Relaxed structures: Fm-3m CaF2(111) on Immm Sr2PdO3(101)

4 cells of CaF2(111) on 2 of Sr2PdO3(101), with [10-1] along [010]; the film is strained by +4.0% and −0.3% in the plane and −1.7% along its normal. The learned potential PET-MAD placed the film on the substrate, for up to three pairs of terminations. DFT then relaxed up to 6 Å on each side of the interface, with the rest of the substrate held and the rest of the film rigid, and the same atoms of each slab alone.

The interface (24 Ca, 48 F, 42 O, 14 Pd and 28 Sr atoms), relaxed in r2SCAN+rVV10:
156
Lattice="3.9924 0 0 0 13.2548 0 0 0 56" pbc="T T F"
Sr 0.002 1.306 7.187
Sr 1.999 7.934 7.187
O 0.006 3.559 7.811
O 2.002 10.187 7.811
Pd 0.001 5.551 8.085
Pd 1.998 12.178 8.085
O 1.997 5.752 8.289
O 0 12.379 8.289
O 1.997 0.999 8.543
O 0.001 7.626 8.543
Sr 1.999 3.42 9.331
Sr 0.003 10.047 9.331
Sr 0 0.325 10.435
Sr 1.996 6.952 10.435
O 0.002 2.681 11.102
O 1.998 9.309 11.102
O 1.997 4.727 11.535
O 0 11.355 11.535
Pd 0.001 4.637 11.657
Pd 1.997 11.265 11.657
O 1.996 0.018 12.127
O 0 6.645 12.127
Sr 1.996 2.391 12.781
Sr 0 9.018 12.781
Sr 1.996 6.014 13.778
Sr 0 12.642 13.778
O 0 1.76 14.432
O 1.996 8.388 14.432
Pd 0 3.736 14.976
O 1.996 3.736 14.976
O 0 10.363 14.976
Pd 1.996 10.363 14.976
O 0 5.711 15.519
O 1.996 12.338 15.519
Sr 1.996 1.457 16.173
Sr 0 8.084 16.173
Sr 1.996 5.081 17.17
Sr 0 11.708 17.17
O 0 0.826 17.824
O 1.996 7.454 17.824
Pd 0 2.802 18.368
O 1.996 2.802 18.368
O 0 9.429 18.368
Pd 1.996 9.429 18.368
O 0 4.777 18.912
O 1.996 11.405 18.912
Sr 1.996 0.523 19.565
Sr 0 7.15 19.565
Sr 1.996 4.147 20.562
Sr 0 10.774 20.562
O 1.996 6.52 21.216
O 0 13.147 21.216
Pd 0 1.868 21.76
O 1.996 1.868 21.76
O 0 8.495 21.76
Pd 1.996 8.495 21.76
O 0 3.843 22.304
O 1.996 10.471 22.304
Sr 0 6.216 22.957
Sr 1.996 12.844 22.957
Sr 1.996 3.213 23.955
Sr 0 9.84 23.955
O 1.997 5.588 24.62
O 0.003 12.21 24.652
O 1.995 0.947 25.091
O 0.005 7.569 25.06
Pd 3.992 0.919 25.231
Pd 2.001 7.578 25.18
O 3.987 2.897 25.734
O 2.004 9.559 25.682
Sr 3.992 5.299 26.296
Sr 2.003 11.899 26.328
Sr 1.984 2.317 27.353
Sr 0.024 8.848 27.406
O 0.038 11.31 28.023
O 1.974 4.637 28.074
O 3.986 6.554 28.342
Pd 0.013 0.037 28.538
Pd 1.992 6.684 28.601
O 2.009 0.059 28.741
O 2.027 8.65 28.964
O 3.981 2.008 29.129
Sr 3.94 4.466 29.64
Sr 2.065 10.864 29.613
Ca 2.072 1.396 30.632
F 1.919 3.696 31.058
F 0.178 10.263 31.175
F 2.111 12.423 31.578
F 3.747 6.213 31.724
F 0.1 1.011 31.902
Ca 3.687 8.407 32.443
Ca 0.123 12.139 32.532
Ca 1.742 5.199 32.691
F 1.699 7.555 33.159
F 3.716 4.239 33.409
F 3.065 10.387 33.504
F 1.149 12.109 34.558
F 1.668 5.209 34.949
F 3.703 8.32 34.903
F 3.533 1.718 35.062
Ca 3.609 3.988 35.639
Ca 1.53 0.774 35.727
Ca 1.665 7.34 35.685
Ca 3.625 10.594 35.661
F 1.575 2.965 36.438
F 1.626 9.637 36.369
F 3.629 6.229 36.464
F 3.415 12.741 36.46
F 1.579 0.666 38.003
F 3.575 3.979 38.003
F 1.579 7.293 38.003
F 3.575 10.607 38.003
Ca 1.578 2.886 38.756
Ca 3.575 6.199 38.756
Ca 1.578 9.513 38.756
Ca 3.575 12.827 38.756
F 3.575 1.792 39.51
F 1.579 5.106 39.51
F 3.575 8.419 39.51
F 1.579 11.733 39.51
F 1.579 2.875 41.083
F 3.575 6.188 41.083
F 1.579 9.502 41.083
F 3.575 12.816 41.083
Ca 3.575 1.781 41.837
Ca 1.578 5.095 41.837
Ca 3.575 8.408 41.837
Ca 1.578 11.722 41.837
F 1.579 0.688 42.59
F 3.575 4.001 42.59
F 1.579 7.315 42.59
F 3.575 10.629 42.59
F 3.576 1.743 44.164
F 1.58 5.057 44.164
F 3.576 8.37 44.164
F 1.58 11.684 44.164
Ca 1.576 0.644 44.922
Ca 3.572 3.957 44.922
Ca 1.576 7.271 44.922
Ca 3.572 10.585 44.922
F 1.581 2.858 45.68
F 3.577 6.171 45.68
F 1.581 9.485 45.68
F 3.577 12.799 45.68
F 1.583 0.598 47.224
F 3.579 3.911 47.224
F 1.583 7.225 47.224
F 3.579 10.539 47.224
Ca 1.581 2.818 47.99
Ca 3.577 6.132 47.99
Ca 1.581 9.445 47.99
Ca 3.577 12.759 47.99
F 3.58 1.701 48.766
F 1.584 5.015 48.766
F 3.58 8.329 48.766
F 1.584 11.643 48.766

The strained slab of Fm-3m CaF2(111) alone (24 Ca and 48 F atoms), relaxed in r2SCAN+rVV10:
72
Lattice="3.9924 0 0 0 13.2548 0 0 0 30.24" pbc="T T F"
F 1.597 2.959 6.651
F 3.594 6.272 6.651
F 1.597 9.586 6.651
F 3.594 12.9 6.651
Ca 3.592 1.843 7.428
Ca 1.596 5.157 7.428
Ca 3.592 8.471 7.428
Ca 1.596 11.785 7.428
F 1.596 0.748 8.191
F 3.593 4.062 8.191
F 1.596 7.376 8.191
F 3.593 10.69 8.191
F 3.592 1.804 9.738
F 1.595 5.118 9.738
F 3.592 8.432 9.738
F 1.595 11.745 9.738
Ca 1.594 0.704 10.495
Ca 3.59 4.017 10.495
Ca 1.594 7.331 10.495
Ca 3.59 10.645 10.495
F 1.594 2.918 11.251
F 3.591 6.232 11.251
F 1.594 9.546 11.251
F 3.591 12.859 11.251
F 1.593 0.66 12.826
F 3.589 3.974 12.826
F 1.593 7.288 12.826
F 3.589 10.601 12.826
Ca 1.593 2.88 13.58
Ca 3.589 6.194 13.58
Ca 1.593 9.508 13.58
Ca 3.589 12.821 13.58
F 3.589 1.787 14.332
F 1.593 5.1 14.332
F 3.589 8.414 14.332
F 1.593 11.728 14.332
F 1.593 2.869 15.906
F 3.589 6.183 15.906
F 1.593 9.497 15.906
F 3.589 12.81 15.906
Ca 3.589 1.776 16.66
Ca 1.593 5.089 16.66
Ca 3.589 8.403 16.66
Ca 1.593 11.717 16.66
F 1.593 0.682 17.413
F 3.589 3.996 17.413
F 1.593 7.31 17.413
F 3.589 10.623 17.413
F 3.59 1.738 18.988
F 1.594 5.051 18.988
F 3.59 8.365 18.988
F 1.594 11.679 18.988
Ca 1.59 0.638 19.745
Ca 3.586 3.952 19.745
Ca 1.59 7.266 19.745
Ca 3.586 10.579 19.745
F 1.595 2.852 20.503
F 3.591 6.166 20.503
F 1.595 9.479 20.503
F 3.591 12.793 20.503
F 1.597 0.592 22.047
F 3.593 3.906 22.047
F 1.597 7.22 22.047
F 3.593 10.533 22.047
Ca 1.595 2.813 22.813
Ca 3.591 6.126 22.813
Ca 1.595 9.44 22.813
Ca 3.591 12.754 22.813
F 3.594 1.696 23.59
F 1.598 5.01 23.59
F 3.594 8.323 23.59
F 1.598 11.637 23.59
